Relaxed crystal structures

InN (P63mc), relaxed in r2SCANh:
{"group": "P6_3mc", "cell": {"a": 3.536, "c": 5.7}, "sites": [["In", "2b", "1/3", "2/3", 0], ["N", "2b", "1/3", "2/3", 0.3794]]}

Ba2NF (R-3m), relaxed in r2SCANh:
{"group": "R-3m", "cell": {"a": 3.99, "c": 19.901}, "sites": [["Ba", "6c", 0, 0, 0.258], ["N", "3a", 0, 0, 0], ["F", "3b", 0, 0, 0.5]]}
